Relaxed structures: Fm-3m Au(111) on Fm-3m TbN(100)

5 cells of Au(111) on 3 of TbN(100), with [1-21] along [001]; the film is strained by +1.4% and −2.4% in the plane and +0.7% along its normal. The learned potential PET-MAD placed the film on the substrate, for up to three pairs of terminations. DFT then relaxed up to 6 Å on each side of the interface, with the rest of the substrate held and the rest of the film rigid, and the same atoms of each slab alone.

The interface (Au25N27Tb27), relaxed in r2SCAN+rVV10:
79
Lattice="3.4758 3.4758 0 -6.9516 3.4758 0 0 0 46.08" pbc="T T F"
N -1.743 1.734 7.095
N 1.733 1.734 7.095
Tb -3.476 3.474 7.061
Tb 0 3.474 7.061
N -1.743 5.21 7.095
Tb -3.476 6.95 7.061
Tb -1.734 1.739 9.434
N -3.481 3.474 9.417
N -0.005 3.474 9.417
N 3.47 3.474 9.417
Tb -5.21 5.214 9.434
Tb -1.734 5.214 9.434
Tb 0 0 11.877
N -1.738 1.738 11.877
N 1.738 1.738 11.877
Tb -3.476 3.476 11.877
Tb 0 3.476 11.877
N -1.738 5.214 11.877
N 0 0 14.335
Tb -1.738 1.738 14.335
Tb 1.738 1.738 14.335
N -3.476 3.476 14.335
N 0 3.476 14.335
Tb -1.738 5.214 14.335
Tb 0 0 16.793
N -1.738 1.738 16.793
N 1.738 1.738 16.793
Tb -3.476 3.476 16.793
Tb 0 3.476 16.793
N -1.738 5.214 16.793
N 0 0 19.25
Tb -1.738 1.738 19.25
Tb 1.738 1.738 19.25
N -3.476 3.476 19.25
N 0 3.476 19.25
Tb -1.738 5.214 19.25
Tb 0 0 21.708
N -1.738 1.738 21.708
N 1.738 1.738 21.708
Tb -3.476 3.476 21.708
Tb 0 3.476 21.708
N -1.738 5.214 21.708
N 0.003 0.002 24.167
Tb -1.739 1.743 24.165
Tb 1.74 1.741 24.161
N -3.477 3.482 24.177
N 0.004 3.477 24.177
Tb -1.733 5.214 24.166
N -1.723 1.737 26.475
N -5.21 5.216 26.502
N -1.744 5.229 26.487
Tb 0.002 0.009 26.578
Tb -3.465 3.474 26.63
Tb -0.002 3.485 26.634
Au -5.135 5.222 28.864
Au -2.264 5.827 29.133
Au -1.032 1.098 29.213
Au -3.049 3.107 29.543
Au -0.277 3.794 29.565
Au -3.998 6.311 31.427
Au 0.242 2.123 31.724
Au -4.737 3.604 31.691
Au -2.519 1.481 31.819
Au -1.906 4.332 31.813
Au -1.398 2.686 34.087
Au 1.383 3.381 34.087
Au -6.264 4.076 34.087
Au -3.483 4.771 34.087
Au -0.703 5.466 34.087
Au -0.929 1.067 36.476
Au -3.014 3.152 36.476
Au -0.233 3.848 36.476
Au -5.099 5.238 36.476
Au -2.319 5.933 36.476
Au -2.544 1.54 38.925
Au 0.237 2.235 38.925
Au -4.629 3.625 38.925
Au -1.849 4.321 38.925
Au -3.934 6.406 38.925

The strained slab of Fm-3m Au(111) alone (Au25), relaxed in r2SCAN+rVV10:
25
Lattice="3.4758 3.4758 0 -6.9516 3.4758 0 0 0 23.04" pbc="T T F"
Au -0.978 1.013 6.724
Au -3.066 3.099 6.726
Au -0.285 3.794 6.726
Au -5.15 5.185 6.723
Au -2.371 5.881 6.723
Au -2.578 1.502 9.149
Au 0.202 2.196 9.149
Au -4.665 3.586 9.15
Au -1.883 4.282 9.149
Au -3.97 6.367 9.151
Au -1.387 2.693 11.524
Au 1.394 3.388 11.524
Au -6.253 4.083 11.524
Au -3.472 4.779 11.524
Au -0.691 5.474 11.524
Au -0.917 1.074 13.914
Au -3.003 3.16 13.914
Au -0.222 3.855 13.914
Au -5.088 5.245 13.914
Au -2.308 5.94 13.914
Au -2.533 1.547 16.363
Au 0.248 2.242 16.363
Au -4.618 3.633 16.363
Au -1.837 4.328 16.363
Au -3.923 6.413 16.363
